Relaxed structures from a DFT study of the Ga vacancy at the threading edge (a-type) dislocation in GaN (P63mc)

They can include metastable forms and reference structures, such as a clean host or a free molecule. Learned potentials proposed many of the starting structures, and made any amorphous part.

The defect in the dipole's cell (Ga339N340, charge -1), relaxed in r2SCAN:
679
Lattice="27.1054 0 -0.0001 1.511 27.6512 -0.0001 0 0 10.3674" pbc="T T T"
Ga 22.86 1.595 0
Ga 26.246 1.74 0.001
Ga 2.556 1.92 0
Ga 4.124 4.724 0.001
Ga 7.871 4.744 0
Ga 24.169 9.841 0.004
Ga 27.198 10.039 0.004
Ga 22.583 12.553 0.002
Ga 25.591 12.757 0.005
Ga 1.444 13.056 0.004
Ga 4.454 13.266 0.003
Ga 7.519 13.287 -0.001
Ga 24.023 15.45 0.007
Ga 26.976 15.767 0.01
Ga 2.893 15.973 0.008
Ga 9.057 16.016 -0.001
Ga 5.972 16.056 0.004
Ga 22.439 18.06 0.031
Ga 25.318 18.478 0.023
Ga 1.261 18.682 0.014
Ga 4.374 18.792 0.007
Ga 7.514 18.812 0.001
Ga 23.239 21.141 0.015
Ga 26.481 21.322 0.006
Ga 2.641 21.479 0.004
Ga 5.892 21.548 0.001
Ga 21.026 23.699 0.01
Ga 24.525 23.908 0.015
Ga 27.934 24.087 0.007
Ga 4.192 24.229 0.002
Ga 22.714 26.491 0
Ga 26.131 26.651 0.003
Ga 2.437 26.826 0.003
Ga 5.835 26.978 -0.001
N 19.597 18.118 1.819
N 17.98 9.81 1.939
N 21.082 9.769 1.941
N 24.176 9.848 1.946
N 14.909 9.956 1.941
N 27.215 10.047 1.947
N 11.88 10.146 1.941
N 3.038 10.373 1.928
N 8.945 10.418 1.924
N 5.99 10.648 1.903
N 19.531 12.55 1.924
N 22.578 12.569 1.935
N 16.51 12.707 1.927
N 25.586 12.767 1.945
N 13.514 12.918 1.935
N 1.438 13.065 1.944
N 10.537 13.137 1.935
N 4.44 13.292 1.934
N 7.529 13.314 1.931
N 21.043 15.281 1.909
N 18.06 15.432 1.901
N 24.028 15.462 1.939
N 15.094 15.687 1.924
N 12.096 15.881 1.934
N 2.886 15.988 1.947
N 9.063 16.031 1.939
N 5.972 16.067 1.944
N 22.5 18.103 1.928
N 16.713 18.445 1.905
N 13.702 18.621 1.928
N 7.514 18.816 1.947
N 10.634 18.754 1.94
N 18.621 21.152 1.855
N 23.476 21.18 1.946
N 15.52 21.294 1.921
N 12.335 21.439 1.942
N 19.523 1.53 1.963
N 16.193 1.586 1.963
N 22.86 1.57 1.966
N 12.82 1.741 1.962
N 26.251 1.716 1.966
N 2.561 1.898 1.969
N 9.425 1.916 1.966
N 5.997 2.076 1.974
N 17.882 4.275 1.958
N 21.168 4.259 1.959
N 24.477 4.327 1.962
N 14.586 4.369 1.959
N 0.734 4.485 1.965
N 11.243 4.531 1.962
N 4.17 4.698 1.974
N 7.82 4.72 1.973
N 19.526 7.002 1.951
N 22.738 7.022 1.954
N 16.323 7.071 1.951
N 25.96 7.135 1.957
N 13.121 7.212 1.952
N 2.097 7.353 1.955
N 9.894 7.411 1.952
N 5.214 7.792 1.954
N 6.784 7.804 1.954
N 26.973 15.78 1.952
N 25.357 18.498 1.963
N 1.279 18.692 1.956
N 4.381 18.796 1.952
N 26.565 21.33 1.963
N 2.668 21.473 1.96
N 5.897 21.541 1.956
N 9.123 21.528 1.95
N 21.044 23.643 1.982
N 17.526 23.88 1.957
N 24.55 23.895 1.979
N 14.15 24.053 1.951
N 27.947 24.069 1.968
N 4.195 24.21 1.964
N 10.817 24.199 1.956
N 7.51 24.256 1.96
N 19.355 26.462 1.967
N 22.717 26.462 1.971
N 15.947 26.632 1.961
N 26.137 26.627 1.969
N 2.44 26.8 1.967
N 12.561 26.805 1.96
N 5.831 26.954 1.967
N 9.184 26.956 1.965
Ga 18.091 17.263 2.541
Ga 19.922 19.929 2.455
Ga 22.15 19.939 2.467
Ga 17.851 0.668 2.589
Ga 21.192 0.667 2.592
Ga 14.476 0.816 2.59
Ga 24.583 0.812 2.595
Ga 0.887 0.986 2.596
Ga 11.091 0.991 2.591
Ga 4.31 1.157 2.592
Ga 7.685 1.159 2.59
Ga 16.218 3.433 2.589
Ga 19.521 3.376 2.591
Ga 22.833 3.415 2.592
Ga 12.883 3.581 2.59
Ga 26.187 3.553 2.594
Ga 2.485 3.739 2.598
Ga 9.502 3.76 2.595
Ga 5.998 3.955 2.597
Ga 17.909 6.118 2.589
Ga 21.137 6.101 2.591
Ga 14.687 6.214 2.588
Ga 24.377 6.168 2.593
Ga 0.533 6.322 2.593
Ga 11.452 6.374 2.588
Ga 3.822 6.523 2.594
Ga 8.178 6.548 2.593
Ga 19.521 8.843 2.59
Ga 16.403 8.915 2.589
Ga 22.653 8.861 2.594
Ga 25.761 8.972 2.598
Ga 13.328 9.059 2.59
Ga 1.704 9.18 2.6
Ga 10.296 9.246 2.594
Ga 4.614 9.55 2.593
Ga 7.382 9.568 2.59
Ga 17.982 11.647 2.583
Ga 21.059 11.601 2.588
Ga 24.134 11.682 2.596
Ga 14.953 11.804 2.584
Ga 27.155 11.891 2.598
Ga 11.954 12.001 2.587
Ga 3.01 12.195 2.597
Ga 8.979 12.242 2.591
Ga 5.992 12.406 2.594
Ga 19.513 14.373 2.572
Ga 22.575 14.39 2.588
Ga 16.515 14.549 2.571
Ga 25.583 14.599 2.601
Ga 13.54 14.772 2.579
Ga 1.436 14.898 2.6
Ga 10.541 14.972 2.587
Ga 4.448 15.098 2.598
Ga 7.513 15.12 2.594
Ga 21.024 17.088 2.557
Ga 24.013 17.275 2.616
Ga 15.16 17.539 2.569
Ga 26.928 17.618 2.606
Ga 12.137 17.721 2.581
Ga 2.856 17.812 2.601
Ga 5.955 17.89 2.595
Ga 9.064 17.856 2.59
Ga 17.026 20.268 2.558
Ga 25.062 20.312 2.627
Ga 13.894 20.452 2.572
Ga 28.205 20.515 2.602
Ga 4.301 20.624 2.595
Ga 7.511 20.646 2.59
Ga 10.712 20.584 2.582
Ga 19.171 22.888 2.576
Ga 22.893 22.919 2.607
Ga 15.785 23.106 2.572
Ga 26.301 23.146 2.595
Ga 2.553 23.301 2.594
Ga 12.452 23.268 2.579
Ga 5.865 23.374 2.591
Ga 9.154 23.361 2.586
Ga 21.031 25.539 2.589
Ga 17.608 25.704 2.588
Ga 24.464 25.721 2.599
Ga 14.218 25.882 2.586
Ga 27.878 25.898 2.596
Ga 4.165 26.049 2.593
Ga 10.846 26.039 2.587
Ga 7.51 26.098 2.59
N 17.913 6.122 4.543
N 21.131 6.107 4.544
N 14.71 6.213 4.541
N 24.354 6.172 4.545
N 0.453 6.313 4.543
N 11.535 6.36 4.54
N 3.566 6.482 4.524
N 8.439 6.505 4.522
N 19.518 8.834 4.534
N 16.404 8.901 4.532
N 22.648 8.853 4.537
N 13.344 9.041 4.533
N 25.747 8.959 4.538
N 1.666 9.16 4.536
N 10.336 9.221 4.532
N 4.542 9.535 4.505
N 7.456 9.553 4.504
N 17.97 11.623 4.521
N 21.06 11.582 4.526
N 24.146 11.662 4.534
N 14.944 11.783 4.526
N 27.16 11.876 4.539
N 11.948 11.979 4.531
N 3.005 12.19 4.529
N 8.983 12.235 4.524
N 5.991 12.37 4.515
N 19.501 14.334 4.5
N 22.593 14.354 4.517
N 16.505 14.527 4.51
N 25.587 14.592 4.54
N 13.528 14.748 4.525
N 1.439 14.889 4.54
N 10.531 14.959 4.529
N 4.451 15.083 4.534
N 7.503 15.104 4.53
N 21.034 17 4.467
N 18.107 17.244 4.469
N 23.974 17.28 4.544
N 15.168 17.517 4.513
N 12.136 17.709 4.529
N 2.844 17.806 4.546
N 9.057 17.848 4.536
N 5.947 17.885 4.541
N 20.242 19.837 4.473
N 21.796 19.844 4.502
N 17.174 20.248 4.514
N 13.935 20.45 4.535
N 10.719 20.587 4.541
N 7.504 20.651 4.546
N 19.234 22.934 4.538
N 15.804 23.122 4.541
N 12.453 23.285 4.545
N 9.151 23.377 4.549
N 17.847 0.699 4.556
N 21.198 0.696 4.559
N 14.474 0.844 4.554
N 24.583 0.837 4.559
N 0.886 1.014 4.56
N 11.089 1.017 4.556
N 4.314 1.19 4.563
N 7.679 1.192 4.561
N 19.521 3.394 4.552
N 22.832 3.435 4.553
N 16.217 3.452 4.551
N 12.89 3.596 4.551
N 26.18 3.571 4.555
N 2.472 3.753 4.562
N 9.514 3.771 4.56
N 5.998 4.015 4.574
N 26.901 17.611 4.55
N 24.878 20.305 4.592
N 28.146 20.518 4.564
N 4.281 20.63 4.553
N 22.837 22.94 4.579
N 26.278 23.159 4.565
N 2.544 23.319 4.559
N 5.86 23.391 4.553
N 21.033 25.588 4.563
N 17.613 25.732 4.554
N 24.458 25.738 4.568
N 14.217 25.908 4.551
N 27.875 25.924 4.562
N 4.167 26.077 4.56
N 7.507 26.121 4.555
N 10.84 26.066 4.554
Ga 4.887 7.709 5.088
Ga 7.114 7.727 5.088
Ga 19.521 1.549 5.182
Ga 16.19 1.608 5.18
Ga 22.859 1.594 5.184
Ga 26.245 1.738 5.185
Ga 12.825 1.759 5.18
Ga 2.555 1.919 5.184
Ga 9.432 1.934 5.181
Ga 5.998 2.107 5.18
Ga 17.882 4.288 5.179
Ga 21.164 4.274 5.181
Ga 24.468 4.344 5.181
Ga 14.593 4.381 5.177
Ga 0.712 4.496 5.18
Ga 11.266 4.539 5.175
Ga 4.124 4.724 5.185
Ga 7.87 4.744 5.184
Ga 19.524 7.008 5.179
Ga 22.723 7.027 5.181
Ga 16.335 7.073 5.177
Ga 25.915 7.137 5.181
Ga 13.169 7.21 5.175
Ga 1.949 7.344 5.182
Ga 10.046 7.399 5.178
Ga 17.976 9.804 5.177
Ga 21.076 9.765 5.181
Ga 24.169 9.842 5.186
Ga 14.915 9.948 5.177
Ga 27.197 10.041 5.189
Ga 11.9 10.134 5.18
Ga 3.014 10.373 5.183
Ga 8.973 10.416 5.178
Ga 5.993 10.573 5.17
Ga 19.521 12.538 5.173
Ga 22.581 12.556 5.184
Ga 16.505 12.701 5.171
Ga 25.587 12.762 5.19
Ga 13.511 12.903 5.174
Ga 1.443 13.057 5.189
Ga 10.534 13.128 5.179
Ga 4.453 13.266 5.187
Ga 7.519 13.287 5.184
Ga 21.036 15.25 5.161
Ga 18.067 15.437 5.159
Ga 24.007 15.46 5.195
Ga 15.098 15.673 5.166
Ga 26.97 15.769 5.195
Ga 12.095 15.868 5.176
Ga 2.89 15.974 5.193
Ga 9.055 16.016 5.184
Ga 5.97 16.056 5.188
Ga 19.657 18.102 5.206
Ga 22.384 18.11 5.189
Ga 16.768 18.423 5.153
Ga 25.298 18.476 5.211
Ga 13.731 18.607 5.172
Ga 1.25 18.681 5.199
Ga 10.642 18.745 5.18
Ga 4.369 18.792 5.192
Ga 7.512 18.812 5.186
Ga 18.931 21.085 5.245
Ga 23.091 21.102 5.237
Ga 15.634 21.272 5.177
Ga 26.449 21.322 5.205
Ga 12.371 21.437 5.175
Ga 2.631 21.478 5.193
Ga 5.888 21.548 5.186
Ga 9.131 21.532 5.181
Ga 21.014 23.703 5.182
Ga 17.558 23.871 5.184
Ga 24.513 23.888 5.195
Ga 14.17 24.058 5.176
Ga 27.928 24.082 5.19
Ga 4.19 24.227 5.186
Ga 10.824 24.212 5.178
Ga 7.51 24.27 5.183
Ga 19.345 26.49 5.18
Ga 22.713 26.489 5.185
Ga 15.953 26.647 5.181
Ga 26.128 26.646 5.189
Ga 2.435 26.824 5.187
Ga 12.566 26.823 5.18
Ga 5.835 26.977 5.183
Ga 9.183 26.976 5.181
N 19.524 1.53 7.147
N 16.192 1.589 7.146
N 22.86 1.568 7.149
N 12.819 1.742 7.146
N 9.425 1.915 7.15
N 17.883 4.275 7.141
N 21.169 4.258 7.143
N 24.477 4.326 7.145
N 14.585 4.37 7.142
N 0.732 4.482 7.149
N 11.243 4.532 7.146
N 19.526 7.001 7.135
N 22.739 7.02 7.137
N 16.323 7.07 7.134
N 25.961 7.134 7.14
N 13.121 7.213 7.136
N 2.095 7.354 7.139
N 9.893 7.412 7.136
N 5.213 7.792 7.138
N 6.783 7.804 7.138
N 17.978 9.806 7.122
N 21.082 9.765 7.125
N 24.177 9.845 7.13
N 14.909 9.957 7.125
N 11.88 10.147 7.125
N 27.213 10.052 7.131
N 3.037 10.374 7.112
N 8.945 10.419 7.108
N 5.99 10.649 7.087
N 19.528 12.538 7.107
N 22.583 12.556 7.117
N 16.511 12.71 7.113
N 25.579 12.779 7.129
N 13.515 12.921 7.119
N 1.435 13.069 7.128
N 10.537 13.138 7.119
N 4.438 13.294 7.118
N 7.528 13.315 7.115
N 21.049 15.226 7.079
N 18.066 15.438 7.091
N 24.002 15.486 7.126
N 15.098 15.693 7.109
N 26.962 15.789 7.136
N 12.097 15.883 7.118
N 2.879 15.991 7.131
N 9.062 16.032 7.123
N 5.969 16.068 7.128
N 19.672 18.136 7.075
N 22.4 18.161 7.113
N 16.741 18.45 7.085
N 25.308 18.496 7.143
N 13.716 18.619 7.113
N 1.251 18.69 7.139
N 4.369 18.796 7.136
N 7.512 18.815 7.131
N 10.639 18.753 7.124
N 18.797 21.15 7.105
N 15.592 21.271 7.125
N 12.357 21.432 7.129
N 2.629 21.464 7.147
N 5.887 21.537 7.141
N 9.126 21.525 7.136
N 17.529 23.892 7.144
N 14.158 24.045 7.137
N 4.187 24.203 7.148
N 10.82 24.195 7.14
N 7.508 24.253 7.144
N 15.945 26.637 7.145
N 12.562 26.802 7.144
N 9.184 26.953 7.149
N 26.247 1.709 7.15
N 2.559 1.894 7.153
N 5.996 2.074 7.158
N 4.169 4.697 7.157
N 7.82 4.72 7.157
N 23.052 21.054 7.197
N 26.445 21.305 7.157
N 21.026 23.669 7.16
N 24.507 23.843 7.162
N 27.927 24.051 7.153
N 19.352 26.471 7.151
N 22.713 26.46 7.155
N 26.125 26.609 7.154
N 2.434 26.792 7.151
N 5.829 26.95 7.151
Ga 20.999 17.013 7.729
Ga 18.144 17.303 7.716
Ga 15.189 17.55 7.75
Ga 17.217 20.266 7.712
Ga 15.808 23.095 7.75
Ga 17.85 0.672 7.773
Ga 21.193 0.665 7.776
Ga 14.474 0.819 7.773
Ga 24.578 0.801 7.778
Ga 0.884 0.981 7.779
Ga 11.091 0.99 7.774
Ga 4.308 1.154 7.775
Ga 7.685 1.158 7.773
Ga 16.217 3.434 7.773
Ga 19.522 3.376 7.774
Ga 22.833 3.414 7.776
Ga 26.186 3.549 7.777
Ga 12.882 3.582 7.773
Ga 2.484 3.736 7.781
Ga 9.502 3.759 7.778
Ga 5.998 3.954 7.781
Ga 17.909 6.118 7.773
Ga 21.137 6.1 7.775
Ga 14.686 6.214 7.772
Ga 24.378 6.167 7.776
Ga 0.533 6.321 7.777
Ga 11.451 6.375 7.772
Ga 3.821 6.523 7.777
Ga 8.178 6.548 7.776
Ga 19.52 8.841 7.773
Ga 16.402 8.913 7.773
Ga 22.653 8.859 7.777
Ga 25.763 8.971 7.782
Ga 13.328 9.06 7.774
Ga 1.703 9.182 7.783
Ga 10.296 9.247 7.778
Ga 4.613 9.55 7.776
Ga 7.382 9.569 7.774
Ga 17.978 11.642 7.766
Ga 21.059 11.596 7.771
Ga 24.138 11.677 7.78
Ga 14.954 11.807 7.767
Ga 27.15 11.898 7.781
Ga 11.954 12.003 7.77
Ga 3.007 12.198 7.78
Ga 8.979 12.243 7.774
Ga 5.99 12.407 7.777
Ga 19.505 14.359 7.752
Ga 22.579 14.371 7.776
Ga 16.52 14.558 7.754
Ga 25.567 14.617 7.782
Ga 13.544 14.776 7.762
Ga 1.427 14.903 7.783
Ga 10.542 14.974 7.771
Ga 4.443 15.101 7.782
Ga 7.511 15.122 7.778
Ga 23.944 17.311 7.787
Ga 26.892 17.627 7.792
Ga 12.147 17.724 7.764
Ga 2.839 17.816 7.784
Ga 5.949 17.892 7.779
Ga 9.066 17.858 7.773
Ga 24.872 20.289 7.779
Ga 13.941 20.45 7.75
Ga 28.142 20.51 7.778
Ga 4.281 20.623 7.777
Ga 7.508 20.645 7.772
Ga 10.724 20.583 7.765
Ga 19.192 22.864 7.757
Ga 22.811 22.902 7.789
Ga 26.273 23.131 7.784
Ga 2.541 23.295 7.778
Ga 12.459 23.264 7.762
Ga 5.861 23.371 7.775
Ga 9.155 23.359 7.77
Ga 21.023 25.547 7.773
Ga 17.607 25.708 7.77
Ga 24.448 25.694 7.776
Ga 14.222 25.877 7.768
Ga 27.87 25.887 7.779
Ga 4.162 26.044 7.776
Ga 10.848 26.036 7.77
Ga 7.509 26.096 7.773
Ga 21.625 19.774 7.869
N 20.382 19.888 9.567
N 17.848 0.699 9.741
N 21.198 0.697 9.743
N 14.474 0.846 9.738
N 24.584 0.84 9.741
N 0.886 1.015 9.743
N 11.089 1.018 9.739
N 4.314 1.191 9.746
N 7.679 1.192 9.745
N 19.521 3.394 9.735
N 22.832 3.436 9.737
N 16.218 3.452 9.734
N 12.889 3.597 9.735
N 26.18 3.572 9.738
N 2.473 3.753 9.746
N 9.515 3.771 9.744
N 17.913 6.123 9.726
N 21.131 6.107 9.728
N 14.71 6.213 9.725
N 24.354 6.172 9.729
N 0.453 6.313 9.727
N 11.536 6.361 9.723
N 3.566 6.482 9.707
N 8.44 6.505 9.706
N 19.518 8.835 9.718
N 16.404 8.902 9.716
N 22.648 8.852 9.721
N 13.344 9.041 9.716
N 25.748 8.959 9.722
N 1.667 9.159 9.719
N 10.337 9.222 9.715
N 4.542 9.535 9.689
N 7.457 9.553 9.687
N 17.971 11.624 9.706
N 21.061 11.582 9.71
N 24.147 11.66 9.718
N 14.945 11.784 9.709
N 27.163 11.873 9.721
N 11.949 11.979 9.714
N 3.006 12.19 9.712
N 8.984 12.235 9.707
N 5.992 12.37 9.699
N 19.507 14.336 9.685
N 22.597 14.352 9.706
N 16.508 14.53 9.694
N 25.597 14.584 9.719
N 13.53 14.749 9.708
N 1.443 14.887 9.723
N 10.532 14.959 9.713
N 4.453 15.082 9.717
N 7.505 15.104 9.713
N 21.068 16.991 9.656
N 18.114 17.248 9.653
N 24.01 17.264 9.71
N 15.177 17.521 9.697
N 26.914 17.609 9.734
N 12.14 17.709 9.713
N 2.85 17.805 9.728
N 9.059 17.848 9.719
N 5.95 17.884 9.724
N 17.19 20.248 9.688
N 24.929 20.301 9.736
N 13.939 20.449 9.714
N 28.162 20.517 9.737
N 4.286 20.63 9.733
N 10.721 20.587 9.723
N 7.507 20.651 9.729
N 19.234 22.952 9.737
N 15.807 23.125 9.724
N 2.546 23.321 9.742
N 12.455 23.285 9.728
N 5.861 23.391 9.737
N 9.152 23.377 9.732
N 17.612 25.738 9.739
N 24.462 25.746 9.743
N 14.217 25.909 9.734
N 27.877 25.926 9.743
N 4.168 26.078 9.742
N 7.508 26.121 9.739
N 10.84 26.066 9.737
N 5.998 4.015 9.757
N 21.937 19.835 9.814
N 22.85 22.958 9.763
N 26.283 23.163 9.752
N 21.035 25.585 9.751
Ga 19.684 18.141 10.249
Ga 4.888 7.709 10.271
Ga 7.115 7.727 10.271
Ga 18.073 15.441 10.334
Ga 15.1 15.675 10.347
Ga 16.776 18.427 10.331
Ga 18.933 21.083 10.266
Ga 15.635 21.272 10.331
Ga 19.521 1.55 10.365
Ga 16.19 1.608 10.364
Ga 12.824 1.76 10.364
Ga 9.432 1.934 10.364
Ga 5.999 2.107 10.364
Ga 17.882 4.288 10.363
Ga 21.164 4.274 10.365
Ga 24.468 4.344 10.365
Ga 14.593 4.381 10.361
Ga 0.713 4.497 10.363
Ga 11.266 4.539 10.359
Ga 19.524 7.008 10.363
Ga 22.723 7.027 10.365
Ga 16.335 7.073 10.361
Ga 25.915 7.136 10.365
Ga 13.169 7.21 10.359
Ga 1.95 7.344 10.365
Ga 10.046 7.399 10.362
Ga 17.976 9.805 10.361
Ga 21.077 9.765 10.365
Ga 14.916 9.949 10.36
Ga 11.901 10.134 10.363
Ga 3.015 10.372 10.366
Ga 8.973 10.416 10.362
Ga 5.993 10.573 10.353
Ga 19.522 12.539 10.357
Ga 16.506 12.703 10.353
Ga 13.512 12.904 10.357
Ga 10.535 13.128 10.363
Ga 21.04 15.247 10.358
Ga 12.097 15.868 10.359
Ga 13.734 18.607 10.352
Ga 10.644 18.745 10.363
Ga 12.373 21.437 10.353
Ga 9.133 21.532 10.363
Ga 17.554 23.88 10.359
Ga 14.171 24.06 10.356
Ga 10.825 24.212 10.361
Ga 7.512 24.271 10.366
Ga 19.347 26.49 10.364
Ga 15.952 26.65 10.364
Ga 12.566 26.823 10.363
Ga 9.183 26.977 10.364
